Relaxed surfaces of Cs3Ag3Bi2 (R-3m)

Miller indices refer to the conventional cell with roughly a = 6.7 Å, c = 23.6 Å. A slab's termination, or an adsorbate's site, needn't be the most stable one. Unless it was free, the lattice is the bulk crystal's, which may come from another functional.

A (0001) slab (12 Ag, 8 Bi and 12 Cs atoms), relaxed in r2SCAN:
32
Lattice="6.7747 0 0 0 11.7341 0 0 0 32.0953" pbc="T T F"
Cs 0 11.714 9.18
Cs 0 7.596 9.887
Cs 3.387 2.248 9.979
Bi 3.387 9.835 10.051
Bi 0 3.863 10.161
Ag 3.387 7.949 12.139
Ag 1.637 4.842 12.198
Ag 5.138 4.842 12.198
Ag 0 2.09 12.299
Ag 1.868 10.683 12.252
Ag 4.906 10.683 12.252
Cs 3.387 1.962 14.111
Bi 3.387 5.922 14.075
Cs 0 7.817 14.08
Bi 0 11.684 14.081
Cs 0 3.95 16.022
Cs 3.387 9.74 16.073
Bi 3.387 2.005 18.014
Cs 3.387 5.873 18.015
Bi 0 7.768 18.02
Cs 0 11.728 17.984
Ag 1.519 3.007 19.843
Ag 5.256 3.007 19.843
Ag 3.387 11.6 19.796
Ag 1.751 8.847 19.898
Ag 5.024 8.847 19.898
Ag 0 5.74 19.957
Bi 3.387 9.827 21.934
Bi 0 3.855 22.045
Cs 0 11.441 22.116
Cs 3.387 6.094 22.208
Cs 3.387 1.976 22.915

A (01-12) slab (18 Ag, 12 Bi and 18 Cs atoms), relaxed in r2SCAN:
48
Lattice="8.7773 0 0 0 13.5494 0 0 0 32.137" pbc="T T F"
Cs 7.701 10.418 8.475
Cs 3.36 0.33 9.023
Cs 3.459 6.896 9.012
Ag 8.542 4.426 9.893
Bi 7.121 6.845 10.644
Bi 2.595 10.42 10.592
Bi 2.417 3.58 10.723
Bi 6.872 0.05 10.807
Ag 0.266 1.771 10.861
Ag 0.629 8.51 10.924
Ag 0.545 12.257 11.082
Ag 1.09 5.869 11.731
Cs 5.955 3.49 12.368
Cs 6.059 10.184 12.485
Ag 7.881 0.008 13.432
Ag 7.874 6.848 13.4
Cs 3.584 0.045 13.487
Cs 3.866 6.851 13.743
Cs 1.001 10.184 14.228
Cs 0.87 3.328 14.365
Bi 0.07 6.789 16.007
Ag 6.63 1.694 16.068
Bi 4.433 3.417 16.059
Ag 6.635 5.1 16.061
Ag 6.63 8.468 16.068
Bi 4.413 10.148 16.13
Ag 6.625 11.837 16.076
Bi 0.049 13.519 16.078
Cs 3.612 0.059 17.772
Cs 3.482 6.753 17.909
Cs 0.616 10.086 18.394
Cs 0.899 3.342 18.65
Ag 5.378 3.379 18.705
Ag 5.385 10.089 18.737
Cs 7.2 6.753 19.652
Cs 7.305 13.447 19.769
Ag 3.392 11.068 20.406
Ag 3.937 4.68 21.055
Ag 3.854 8.427 21.213
Ag 4.216 1.616 21.276
Bi 6.388 3.338 21.33
Bi 2.065 13.357 21.414
Bi 1.887 6.517 21.545
Bi 6.139 10.092 21.493
Ag 4.717 12.511 22.244
Cs 1.123 3.057 23.114
Cs 1.023 10.041 23.125
Cs 5.558 6.519 23.662

A (01-12) slab (24 Ag, 16 Bi and 24 Cs atoms), relaxed in r2SCAN:
64
Lattice="8.7773 0 0 0 13.5494 0 0 0 37.3893" pbc="T T F"
Cs 7.725 10.395 8.475
Cs 3.364 0.313 9.031
Cs 3.473 6.891 9.01
Ag 8.564 4.436 9.891
Bi 2.615 10.401 10.606
Bi 2.428 3.575 10.721
Bi 7.133 6.844 10.656
Bi 6.894 0.036 10.787
Ag 0.278 1.769 10.856
Ag 0.642 8.504 10.944
Ag 0.559 12.234 11.087
Ag 1.114 5.865 11.742
Cs 5.961 3.476 12.332
Cs 6.076 10.189 12.497
Ag 7.903 0.005 13.411
Ag 7.901 6.848 13.408
Cs 3.591 0.009 13.494
Cs 3.914 6.865 13.717
Cs 1 10.158 14.265
Cs 0.86 3.324 14.363
Ag 6.623 1.653 16.021
Bi 4.42 3.369 16.001
Bi 0.046 6.788 16.033
Ag 6.651 5.032 16.082
Ag 6.669 8.556 16.071
Bi 4.387 10.153 16.124
Ag 6.651 11.772 16.107
Bi 0.053 13.494 16.062
Cs 3.535 0.014 17.814
Cs 3.515 6.732 17.848
Ag 5.372 3.387 18.621
Cs 0.923 3.342 18.712
Cs 0.945 10.207 18.677
Ag 5.273 10.162 18.768
Cs 7.13 6.817 19.541
Cs 7.11 13.535 19.576
Bi 1.815 0.056 21.328
Ag 3.994 1.777 21.282
Bi 6.258 3.397 21.265
Ag 3.976 4.993 21.318
Ag 3.994 8.517 21.307
Bi 1.822 6.762 21.356
Bi 6.225 10.18 21.388
Ag 4.022 11.896 21.368
Cs 1.007 10.226 23.026
Cs 0.867 3.391 23.125
Cs 6.731 6.685 23.672
Cs 7.054 13.54 23.896
Ag 2.744 6.701 23.981
Ag 2.742 13.545 23.979
Cs 4.569 3.36 24.892
Cs 4.684 10.074 25.058
Ag 0.754 7.684 25.647
Ag 1.308 1.316 26.302
Ag 1.226 5.046 26.445
Ag 1.59 11.781 26.533
Bi 3.751 13.514 26.603
Bi 3.512 6.705 26.733
Bi 8.217 9.974 26.668
Bi 8.03 3.148 26.783
Ag 2.081 9.114 27.498
Cs 7.172 6.658 28.38
Cs 7.281 13.236 28.358
Cs 2.92 3.154 28.914

A (11-26) slab (30 Ag, 20 Bi and 30 Cs atoms), relaxed in r2SCAN with the first 20 atoms held:
80
Lattice="12.9937 0 0 1.1353 18.7385 0 0 0 29.2074" pbc="T T F"
Cs 5.929 5.327 13.321
Ag 12.426 5.327 13.321
Ag 6.497 14.696 13.321
Cs 12.994 14.696 13.321
Bi 4.748 1.319 14.588
Ag 9.777 3.65 14.604
Bi 1.812 5.982 14.619
Cs 9.454 7.568 14.584
Ag 13.309 8.335 14.604
Cs 4.171 9.102 14.624
Bi 11.812 10.688 14.588
Ag 3.848 13.019 14.604
Bi 8.877 15.351 14.619
Cs 3.524 16.937 14.584
Ag 7.38 17.704 14.604
Cs 11.235 18.471 14.624
Cs 0.631 1.974 15.886
Ag 7.128 1.974 15.886
Ag 1.198 11.343 15.886
Cs 7.695 11.343 15.886
Cs 3.076 11.297 8.464
Cs 13.596 16.521 8.463
Cs 6.287 6.111 8.709
Ag 10.145 11.92 8.682
Bi 3.916 2.505 9.056
Cs 12.73 4.053 9.069
Cs 7.126 14.039 9.153
Bi 2.127 7.688 9.329
Bi 9.377 17.191 9.385
Ag 3.06 5.083 9.582
Ag 8.137 10.327 9.585
Bi 12.588 12.715 9.639
Ag 10.739 14.785 9.707
Ag 1.662 1.024 9.897
Ag 4.396 8.41 10.764
Cs 11.387 8.527 10.823
Ag 11.559 17.993 10.92
Cs 5.599 17.732 11.031
Cs 7.53 1.686 11.472
Bi 6.937 9.043 11.736
Ag 5.548 11.464 11.816
Bi 4.187 13.89 11.95
Bi 14.112 18.631 11.883
Bi 10.046 4.656 11.997
Ag 2.016 6.786 11.956
Ag 9.245 16.261 12.001
Ag 11.414 2.219 12.088
Cs 1.716 10.783 12.134
Cs 9.398 12.379 12.234
Cs 2.233 3.043 12.465
Cs 4.327 4.257 16.743
Cs 11.291 13.66 16.973
Ag 8.139 5.081 17.119
Cs 5.979 15.256 17.074
Bi 9.508 2.645 17.21
Ag 11.443 9.778 17.206
Ag 4.544 0.514 17.251
Bi 6.577 7.408 17.324
Bi 3.508 12.149 17.257
Ag 2.148 14.575 17.392
Bi 13.752 16.996 17.472
Cs 12.023 5.615 17.736
Cs 2.096 8.306 18.176
Ag 9.13 8.046 18.288
Cs 9.302 17.512 18.384
Ag 3.299 17.629 18.443
Ag 4.898 6.276 19.31
Ag 9.949 11.254 19.5
Ag 3.5 2.218 19.625
Bi 8.101 13.323 19.568
Ag 12.552 15.712 19.623
Bi 11.312 8.847 19.822
Bi 5.568 18.351 19.879
Cs 6.824 3.247 20.138
Cs 13.563 12 20.054
Bi 2.644 4.795 20.151
Cs 0.273 1.189 20.498
Ag 10.544 14.119 20.525
Cs 7.092 9.518 20.744
Cs 4.619 14.742 20.743

A (11-26) slab (30 Ag, 20 Bi and 30 Cs atoms), relaxed in r2SCAN with the first 20 atoms held:
80
Lattice="12.9937 0 0 1.1353 18.7385 0 0 0 29.2074" pbc="T T F"
Cs 5.929 5.327 13.321
Ag 12.426 5.327 13.321
Ag 6.497 14.696 13.321
Cs 12.994 14.696 13.321
Bi 4.748 1.319 14.588
Ag 9.777 3.65 14.604
Bi 1.812 5.982 14.619
Cs 9.454 7.568 14.584
Ag 13.309 8.335 14.604
Cs 4.171 9.102 14.624
Bi 11.812 10.688 14.588
Ag 3.848 13.019 14.604
Bi 8.877 15.351 14.619
Cs 3.524 16.937 14.584
Ag 7.38 17.704 14.604
Cs 11.235 18.471 14.624
Cs 0.631 1.974 15.886
Ag 7.128 1.974 15.886
Ag 1.198 11.343 15.886
Cs 7.695 11.343 15.886
Cs 3.067 11.323 8.471
Cs 13.619 16.51 8.478
Cs 6.248 6.161 8.664
Ag 10.087 11.76 8.749
Bi 3.907 2.537 9.059
Cs 12.722 4.073 9.055
Cs 7.187 14.054 9.102
Bi 2.085 7.709 9.33
Bi 9.381 17.238 9.402
Ag 3.042 5.112 9.599
Ag 7.941 10.337 9.59
Bi 12.52 12.735 9.608
Ag 10.762 14.854 9.826
Ag 1.661 1.04 9.884
Ag 4.357 8.401 10.778
Cs 11.325 8.537 10.792
Ag 11.57 18.054 10.911
Cs 5.582 17.724 11.034
Cs 7.503 1.718 11.482
Ag 5.565 11.388 11.731
Bi 6.915 8.942 11.764
Bi 4.231 13.834 11.933
Bi 1.145 18.614 11.873
Bi 10.06 4.634 11.994
Ag 1.978 6.799 11.957
Ag 9.26 16.257 12.007
Ag 11.405 2.183 12.051
Cs 1.69 10.801 12.114
Cs 9.35 12.349 12.232
Cs 2.224 3.046 12.467
Cs 4.336 4.254 16.74
Cs 11.339 13.69 16.975
Cs 6.005 15.237 17.093
Bi 9.494 2.666 17.213
Ag 8.148 5.117 17.156
Ag 11.429 9.782 17.2
Ag 4.582 0.501 17.25
Bi 6.551 7.425 17.334
Bi 3.464 12.205 17.274
Bi 13.773 17.097 17.443
Ag 2.13 14.65 17.476
Cs 12.051 5.583 17.725
Cs 2.113 8.315 18.173
Ag 9.119 7.985 18.297
Cs 9.364 17.501 18.416
Ag 3.338 17.638 18.429
Ag 4.899 6.26 19.323
Ag 9.927 11.185 19.382
Ag 3.518 2.188 19.609
Bi 8.169 13.304 19.599
Ag 12.748 15.702 19.618
Bi 11.307 8.801 19.805
Bi 5.611 18.33 19.878
Bi 2.654 4.763 20.149
Cs 13.501 11.985 20.105
Cs 6.831 3.228 20.152
Cs 0.312 1.139 20.543
Ag 10.602 14.279 20.459
Cs 7.07 9.529 20.729
Cs 4.629 14.715 20.737

A (11-26) slab (42 Ag, 28 Bi and 42 Cs atoms), relaxed in r2SCAN with the first 20 atoms held:
112
Lattice="12.9937 0 0 1.1353 18.7385 0 0 0 34.3383" pbc="T T F"
Cs 0.631 1.974 15.886
Ag 7.128 1.974 15.886
Ag 1.198 11.343 15.886
Cs 7.695 11.343 15.886
Cs 4.155 4.215 17.149
Cs 11.22 13.584 17.149
Ag 4.478 0.297 17.169
Bi 9.507 2.629 17.185
Ag 8.011 4.982 17.169
Cs 11.866 5.749 17.189
Bi 6.514 7.335 17.154
Ag 11.543 9.666 17.169
Bi 3.578 11.998 17.185
Ag 2.082 14.351 17.169
Cs 5.937 15.118 17.189
Bi 13.578 16.704 17.154
Cs 2.397 7.99 18.452
Ag 8.894 7.99 18.452
Ag 2.965 17.359 18.452
Cs 9.461 17.359 18.452
Cs 13.624 16.431 8.377
Cs 3.165 11.26 8.496
Ag 10.102 11.921 8.647
Cs 6.702 5.953 8.875
Cs 13.006 4.141 9.077
Cs 7.172 14.131 9.078
Bi 4.28 2.729 9.422
Bi 2.05 7.716 9.424
Bi 9.486 17.191 9.457
Ag 8.043 10.394 9.553
Bi 12.594 12.627 9.556
Ag 10.789 14.739 9.689
Ag 3.333 5.294 9.85
Ag 1.979 1.194 9.969
Ag 4.447 8.246 10.726
Cs 11.348 8.611 10.804
Ag 11.726 18.125 10.8
Cs 5.71 17.725 11.132
Cs 7.657 1.701 11.501
Ag 5.657 11.353 11.649
Bi 7.007 8.907 11.653
Bi 1.323 18.645 11.729
Ag 11.526 2.163 11.923
Bi 4.264 13.761 11.866
Bi 10.232 4.642 12.009
Ag 9.266 16.221 12.044
Ag 2.046 6.875 12.089
Cs 1.704 10.748 12.183
Cs 9.389 12.397 12.209
Cs 2.19 3.211 12.629
Cs 13.04 14.714 13.075
Ag 12.52 5.614 13.31
Ag 6.512 14.533 13.34
Cs 5.988 5.188 13.423
Cs 9.448 7.565 14.529
Cs 3.512 16.834 14.491
Cs 11.246 18.499 14.473
Bi 4.777 1.312 14.567
Ag 9.782 3.622 14.574
Cs 4.335 9.153 14.56
Bi 11.734 10.783 14.625
Ag 3.96 12.959 14.557
Bi 8.833 15.355 14.671
Bi 1.85 6.229 14.805
Ag 7.444 17.755 14.761
Ag 13.292 8.508 14.892
Ag 9.794 10.825 19.446
Bi 8.242 13.104 19.533
Ag 2.648 1.578 19.578
Bi 1.259 3.978 19.667
Bi 11.352 8.55 19.714
Cs 6.581 2.499 19.847
Ag 6.133 6.373 19.781
Cs 5.757 10.18 19.778
Cs 13.637 11.768 19.809
Ag 13.303 15.711 19.764
Bi 5.315 18.021 19.772
Cs 11.84 0.834 19.865
Cs 4.104 14.145 20.915
Ag 3.58 4.8 20.998
Ag 10.566 13.719 21.028
Cs 10.046 4.619 21.263
Cs 7.902 16.122 21.709
Cs 0.703 6.936 22.129
Cs 8.388 8.585 22.155
Ag 8.046 12.458 22.25
Ag 0.826 3.112 22.295
Bi 12.854 14.691 22.33
Ag 11.56 17.17 22.415
Bi 5.829 5.572 22.472
Bi 8.769 0.688 22.609
Ag 4.435 7.98 22.69
Bi 3.085 10.426 22.685
Cs 2.435 17.632 22.838
Cs 4.382 1.608 23.206
Ag 11.36 1.208 23.538
Cs 11.738 10.722 23.534
Ag 5.645 11.087 23.613
Ag 8.113 18.139 24.369
Ag 6.759 14.039 24.489
Ag 12.297 4.594 24.649
Bi 10.492 6.706 24.782
Ag 2.049 8.939 24.785
Bi 0.606 2.142 24.881
Bi 8.042 11.617 24.914
Bi 5.812 16.604 24.916
Cs 2.92 5.202 25.26
Cs 10.08 15.192 25.261
Cs 3.39 13.38 25.463
Ag 12.984 7.412 25.691
Cs 6.928 8.073 25.842
Cs 9.462 2.902 25.961

A (11-26) slab (42 Ag, 28 Bi and 42 Cs atoms), relaxed in r2SCAN with the first 20 atoms held:
112
Lattice="12.9937 0 0 1.1353 18.7385 0 0 0 34.3383" pbc="T T F"
Cs 0.631 1.974 15.886
Ag 7.128 1.974 15.886
Ag 1.198 11.343 15.886
Cs 7.695 11.343 15.886
Cs 4.155 4.215 17.149
Cs 11.22 13.584 17.149
Ag 4.478 0.297 17.169
Bi 9.507 2.629 17.185
Ag 8.011 4.982 17.169
Cs 11.866 5.749 17.189
Bi 6.514 7.335 17.154
Ag 11.543 9.666 17.169
Bi 3.578 11.998 17.185
Ag 2.082 14.351 17.169
Cs 5.937 15.118 17.189
Bi 13.578 16.704 17.154
Cs 2.397 7.99 18.452
Ag 8.894 7.99 18.452
Ag 2.965 17.359 18.452
Cs 9.461 17.359 18.452
Cs 13.674 16.394 8.433
Cs 3.189 11.248 8.506
Ag 10.037 11.81 8.708
Cs 6.669 5.967 8.843
Cs 12.99 4.127 9.067
Cs 7.199 14.144 9.052
Bi 4.259 2.73 9.379
Bi 2.014 7.709 9.419
Bi 12.543 12.616 9.534
Bi 9.515 17.208 9.451
Ag 7.878 10.398 9.555
Ag 3.314 5.293 9.84
Ag 10.796 14.751 9.771
Ag 1.976 1.188 9.962
Ag 4.411 8.203 10.743
Cs 11.301 8.607 10.765
Ag 11.739 18.163 10.798
Cs 5.718 17.721 11.137
Cs 7.638 1.712 11.503
Ag 5.658 11.322 11.622
Bi 6.969 8.849 11.681
Bi 1.335 18.648 11.743
Ag 11.523 2.159 11.926
Bi 4.28 13.742 11.858
Bi 10.221 4.633 12.003
Ag 9.304 16.191 12.027
Ag 2.012 6.871 12.086
Cs 1.687 10.752 12.161
Cs 9.345 12.359 12.21
Cs 2.205 3.209 12.621
Cs 13.045 14.695 13.088
Ag 12.509 5.594 13.305
Ag 6.516 14.532 13.331
Cs 5.992 5.193 13.435
Cs 9.451 7.561 14.527
Cs 3.518 16.824 14.492
Cs 11.245 18.498 14.476
Bi 4.776 1.31 14.57
Ag 9.781 3.619 14.573
Cs 4.308 9.148 14.57
Bi 11.735 10.784 14.623
Ag 3.965 12.95 14.552
Bi 8.837 15.356 14.655
Bi 1.835 6.215 14.803
Ag 7.445 17.755 14.763
Ag 13.289 8.504 14.884
Ag 9.797 10.829 19.454
Bi 8.257 13.118 19.535
Ag 2.647 1.578 19.575
Bi 1.255 3.977 19.683
Bi 11.35 8.549 19.716
Cs 6.574 2.509 19.846
Ag 6.128 6.383 19.786
Cs 5.785 10.185 19.769
Cs 13.635 11.772 19.811
Ag 13.305 15.714 19.766
Bi 5.317 18.023 19.768
Cs 11.841 0.835 19.862
Cs 4.1 14.139 20.903
Ag 3.576 4.801 21.007
Ag 10.577 13.739 21.034
Cs 10.04 4.638 21.25
Cs 7.887 16.124 21.718
Cs 0.747 6.974 22.128
Cs 8.405 8.581 22.177
Ag 0.788 3.142 22.311
Ag 8.081 12.462 22.252
Bi 12.865 14.7 22.336
Ag 11.563 17.174 22.413
Bi 5.813 5.591 22.48
Bi 8.757 0.685 22.595
Ag 4.434 8.01 22.716
Bi 3.123 10.484 22.657
Cs 2.454 17.621 22.835
Cs 4.374 1.612 23.202
Ag 11.347 1.17 23.54
Cs 11.785 10.726 23.574
Ag 5.682 11.13 23.595
Ag 8.116 18.145 24.377
Ag 6.778 14.04 24.499
Ag 12.29 4.581 24.567
Bi 10.543 6.717 24.805
Ag 2.214 8.935 24.783
Bi 0.578 2.125 24.888
Bi 8.078 11.624 24.919
Bi 5.834 16.603 24.96
Cs 2.893 5.189 25.287
Cs 10.096 15.206 25.271
Cs 3.423 13.366 25.495
Ag 13.049 7.523 25.63
Cs 6.903 8.085 25.833
Cs 9.412 2.939 25.905

A (11-26) slab (15 Ag, 10 Bi and 15 Cs atoms), relaxed in r2SCAN with the first 16 atoms held:
40
Lattice="11.0878 0 0 -4.1394 10.9798 0 0 0 27.9445" pbc="T T F"
Ag 6.283 2.369 12.058
Cs -1.33 7.859 12.058
Cs 2.8 1.056 13.321
Bi 1.425 4.717 13.325
Ag 4.213 4.724 13.341
Ag 2.144 10.213 13.341
Bi 7.002 4.73 13.356
Cs 5.627 8.392 13.361
Cs 9.757 1.588 14.624
Ag 2.144 7.078 14.624
Cs 5.627 2.121 15.926
Ag 2.144 3.943 15.906
Cs -1.34 5.765 15.886
Bi -2.715 9.427 15.891
Ag 0.074 9.433 15.906
Bi 2.863 9.44 15.922
Cs -2.144 8.728 7.311
Cs 7.65 1.996 7.711
Bi 0.072 4.615 7.888
Bi 5.87 6.013 8.078
Ag 8.544 5.342 8.383
Ag 0.122 1.896 8.587
Ag 6.216 8.356 9.548
Cs 3.408 3.113 9.643
Cs 2.648 7.166 10.112
Bi -3.843 10.794 10.463
Ag 4.442 10.667 10.606
Ag 6.58 5.438 10.693
Bi 1.659 10.952 10.713
Cs 9.717 3.394 11.217
Ag 2.067 0.94 17.042
Cs 5.509 6.058 17.004
Ag 0.03 3.14 18.263
Ag -2.386 8.052 18.305
Bi 8.363 2.988 18.439
Bi 2.788 3.209 18.504
Cs 1.237 6.755 18.716
Cs 6.208 10.692 19.082
Ag 8.715 5.564 19.357
Cs 5.3 0.56 19.477

A (11-26) slab (15 Ag, 10 Bi and 15 Cs atoms), relaxed in r2SCAN with the first 16 atoms held:
40
Lattice="11.0878 0 0 -4.1394 10.9798 0 0 0 27.9445" pbc="T T F"
Ag 6.283 2.369 12.058
Cs -1.33 7.859 12.058
Cs 2.8 1.056 13.321
Bi 1.425 4.717 13.325
Ag 4.213 4.724 13.341
Ag 2.144 10.213 13.341
Bi 7.002 4.73 13.356
Cs 5.627 8.392 13.361
Cs 9.757 1.588 14.624
Ag 2.144 7.078 14.624
Cs 5.627 2.121 15.926
Ag 2.144 3.943 15.906
Cs -1.34 5.765 15.886
Bi -2.715 9.427 15.891
Ag 0.074 9.433 15.906
Bi 2.863 9.44 15.922
Cs -2.15 8.736 7.302
Cs 7.643 2.01 7.709
Bi 0.066 4.62 7.877
Bi 5.868 6.015 8.077
Ag 8.546 5.355 8.412
Ag 0.116 1.898 8.577
Cs 3.4 3.116 9.65
Ag 6.222 8.352 9.554
Cs 2.641 7.172 10.108
Bi -3.844 10.797 10.46
Ag 4.44 10.671 10.607
Ag 6.568 5.454 10.699
Bi 1.654 10.951 10.712
Cs 9.719 3.389 11.215
Ag 2.047 0.942 17.044
Cs 5.525 6.061 17.014
Ag 0.027 3.111 18.229
Ag -2.306 8.098 18.323
Bi 8.357 2.994 18.452
Bi 2.787 3.205 18.503
Cs 1.246 6.734 18.732
Cs 6.137 10.649 19.01
Ag 8.715 5.595 19.321
Cs 5.233 0.476 19.441

A (10-11) slab (18 Ag, 12 Bi and 18 Cs atoms), relaxed in r2SCAN with the first 26 atoms held:
48
Lattice="8.7773 0 0 -3.5483 12.4998 0 0 0 33.4601" pbc="T T F"
Bi 3.48 2.216 12.466
Bi 6.095 8.466 12.466
Cs 0.012 3.667 13.402
Cs 2.626 9.917 13.402
Ag 5.696 1.289 13.883
Ag -0.467 7.539 13.883
Cs 5.217 5.161 14.365
Cs -0.945 11.411 14.365
Bi 7.912 0.362 15.301
Bi 1.749 6.612 15.301
Cs 2.614 2.578 16.73
Ag 7.003 2.578 16.73
Ag -0.467 5.703 16.73
Ag 0.84 8.828 16.73
Cs 5.229 8.828 16.73
Ag 2.148 11.953 16.73
Bi 6.095 4.794 18.159
Bi -0.068 11.044 18.159
Cs 2.626 6.245 19.095
Cs -3.537 12.495 19.095
Ag -0.467 3.867 19.577
Ag 2.148 10.117 19.577
Cs 5.217 1.489 20.059
Cs -0.945 7.739 20.059
Bi 1.749 2.94 20.994
Bi 4.363 9.19 20.994
Cs -1.597 7.841 8.056
Cs 4.542 1.596 8.315
Bi -1.073 4.097 9.413
Bi 1.323 10.174 9.553
Cs 2.99 5.878 10.663
Ag -1.206 10.293 10.872
Cs 8.398 0.282 10.973
Ag 5.753 3.284 11.211
Ag 6.992 6.106 11.153
Ag 0.255 8.043 11.215
Ag 0.72 12.334 11.274
Ag 7.589 3.363 22.245
Ag 2.091 8.122 22.249
Ag 3.575 11.572 22.186
Ag 0.851 5.301 22.307
Cs -0.555 11.124 22.488
Ag 0.273 1.113 22.588
Cs 4.854 5.528 22.797
Bi 6.52 1.232 23.907
Bi 0.139 7.309 24.047
Cs 3.301 9.81 25.145
Cs 0.663 3.565 25.404

A (21-31) slab (30 Ag, 20 Bi and 30 Cs atoms), relaxed in r2SCAN with the first 26 atoms held:
80
Lattice="16.144 0 0 -1.0155 17.5253 0 0 0 27.419" pbc="T T F"
Bi 13.264 5.139 12.056
Bi 12.756 13.902 12.056
Cs 11.378 8.504 12.419
Cs 10.87 17.267 12.419
Ag 2.589 5.855 12.606
Ag 2.081 14.618 12.606
Cs 9.944 3.207 12.792
Cs 9.436 11.969 12.792
Bi 8.058 6.572 13.155
Bi 7.55 15.335 13.155
Cs 5.686 2.948 13.709
Ag 13.758 2.948 13.709
Ag 5.432 7.33 13.709
Cs 5.178 11.711 13.709
Ag 13.25 11.711 13.709
Ag 4.924 16.092 13.709
Bi 2.806 8.087 14.264
Bi 2.298 16.85 14.264
Cs 1.428 2.69 14.627
Cs 0.92 11.453 14.627
Ag 8.783 0.041 14.813
Ag 8.275 8.804 14.813
Cs 15.63 6.155 15
Cs 15.122 14.918 15
Bi 14.252 0.758 15.363
Bi 13.744 9.52 15.363
Cs 15.407 3.797 7.93
Cs 13.45 13.973 8.166
Bi 11.719 9.727 8.567
Bi 13.228 0.659 8.769
Cs 10.524 5.421 9.061
Ag 9.594 11.597 9.165
Cs 9.135 15.552 9.187
Ag 10.625 1.615 9.376
Ag 9.124 8.962 9.529
Bi 7.869 1.958 9.693
Bi 6.894 10.858 9.843
Ag 1.046 14.696 9.891
Cs 5.903 5.332 10.045
Cs 5.188 14.213 10.06
Cs 4.288 0.567 10.403
Cs 3.675 8.885 10.384
Ag 12.166 11.654 10.506
Ag 13.058 2.73 10.556
Bi 2.121 3.878 10.692
Bi 1.861 12.327 10.924
Cs 15.133 9.268 11.156
Ag 15.626 2.937 11.469
Ag -0.08 5.585 11.455
Ag 15.372 13.145 11.535
Cs 15.021 17.107 11.591
Ag 7.399 8.872 11.747
Ag 7.935 0.136 11.757
Ag 3.437 5.761 15.662
Ag 2.957 14.55 15.672
Cs 11.479 6.315 15.828
Ag 11.129 10.277 15.884
Ag 11.452 0.312 15.964
Ag 11.889 2.959 15.95
Cs 11.367 14.153 16.263
Bi 8.496 11.095 16.495
Bi 9.251 2.019 16.727
Ag 14.458 3.166 16.863
Ag 14.335 11.768 16.913
Cs 7.084 5.33 17.016
Cs 6.681 14.537 17.035
Cs 5.469 0.565 17.374
Cs 5.169 9.209 17.359
Ag 9.311 8.726 17.528
Bi 3.462 12.564 17.576
Bi 3.503 3.939 17.726
Ag 1.232 14.46 17.89
Ag 0.747 4.281 18.043
Cs 1.221 7.87 18.231
Ag 0.763 11.825 18.254
Cs 0.848 0.476 18.358
Bi 14.288 5.238 18.65
Bi 14.781 13.695 18.852
Cs 13.05 9.449 19.253
Cs 12.109 2.1 19.489

A (10-11) slab (9 Ag, 6 Bi and 9 Cs atoms), relaxed in r2SCAN with the first 12 atoms held:
24
Lattice="6.7747 0 0 -3.3874 8.0974 0 0 0 32.9784" pbc="T T F"
Bi 3.387 2.355 12.466
Cs 0 6.693 13.402
Ag 3.387 4.757 13.883
Cs 0 2.821 14.365
Bi 3.387 7.159 15.301
Cs 3.387 1.417 16.73
Ag -1.694 5.466 16.73
Ag 1.694 5.466 16.73
Bi 0 3.772 18.159
Cs 0 0.013 19.095
Ag 0 6.174 19.577
Cs 3.387 4.238 20.059
Cs 3.387 1.976 8.431
Ag 0 3.126 9.184
Bi 0 5.838 9.619
Ag 1.793 4.21 11.115
Ag 4.982 4.21 11.115
Cs 3.387 7.792 11.074
Bi 3.387 0.494 21.01
Ag -1.828 6.823 22.17
Ag 1.828 6.823 22.17
Cs 0 3.029 22.498
Bi 3.387 5.325 23.91
Cs 0 7.294 25.144

A (02-27) slab (30 Ag, 20 Bi and 30 Cs atoms), relaxed in r2SCAN with the first 26 atoms held:
80
Lattice="13.5494 0 0 3.3874 20.8419 0 0 0 27.4398" pbc="T T F"
Bi 6.775 4.462 12.077
Bi 13.549 4.462 12.077
Cs 3.387 19.731 12.41
Cs 10.162 19.731 12.41
Cs 6.775 16.988 12.614
Cs 13.549 16.988 12.614
Cs 3.387 14.245 12.818
Cs 10.162 14.245 12.818
Bi 3.387 8.673 13.151
Bi 10.162 8.673 13.151
Ag 3.387 0.393 13.72
Ag 10.162 0.393 13.72
Ag 5.081 10.814 13.72
Ag 8.468 10.814 13.72
Ag 11.856 10.814 13.72
Ag 15.243 10.814 13.72
Bi 6.775 12.956 14.289
Bi 13.549 12.956 14.289
Cs 6.775 7.383 14.622
Cs 13.549 7.383 14.622
Cs 3.387 4.64 14.826
Cs 10.162 4.64 14.826
Cs 6.775 1.897 15.03
Cs 13.549 1.897 15.03
Bi 3.387 17.167 15.363
Bi 10.162 17.167 15.363
Cs 6.902 17.012 7.75
Cs 13.415 17.324 8.026
Cs 3.475 20.745 8.645
Bi 6.724 12.617 8.726
Bi 13.598 12.703 8.726
Ag 13.502 3.484 9.515
Ag 4.931 14.613 9.513
Ag 15.434 14.666 9.476
Ag 8.559 14.53 9.605
Ag 11.719 14.582 9.568
Cs 10.179 11.285 9.728
Cs 3.368 11.243 9.817
Bi 3.442 16.947 9.941
Bi 10.105 16.805 9.983
Cs 3.468 5.376 10.208
Cs 10.054 5.325 10.306
Ag 6.133 2.082 10.352
Bi 3.588 0.363 10.821
Bi 10.185 0.167 10.911
Cs 6.779 9.004 10.941
Cs 13.542 9.01 10.918
Ag 1.763 2.354 11.486
Ag 6.767 12.876 11.481
Ag 13.547 12.91 11.479
Ag 11.817 2.283 11.562
Ag 8.591 2.308 11.652
Ag 4.512 2.643 12.356
Ag 12.425 18.986 15.084
Ag 8.345 19.321 15.787
Ag 5.12 19.345 15.878
Ag 3.39 8.718 15.961
Ag 10.169 8.752 15.959
Ag 15.173 19.274 15.954
Bi 3.365 0.62 16.528
Cs 3.395 12.618 16.521
Cs 10.158 12.624 16.499
Bi 9.962 0.424 16.619
Cs 6.882 16.303 17.134
Ag 10.804 19.546 17.088
Cs 13.469 16.252 17.232
Bi 13.495 4.682 17.499
Bi 6.832 4.823 17.457
Cs 13.569 10.386 17.622
Cs 6.758 10.344 17.712
Ag 8.378 7.098 17.835
Ag 5.218 7.046 17.872
Ag 12.006 7.015 17.927
Ag 3.435 18.145 17.925
Ag 1.503 6.962 17.964
Bi 3.339 8.925 18.714
Bi 10.213 9.011 18.714
Cs 13.461 0.884 18.795
Cs 3.522 4.304 19.414
Cs 10.035 4.617 19.69
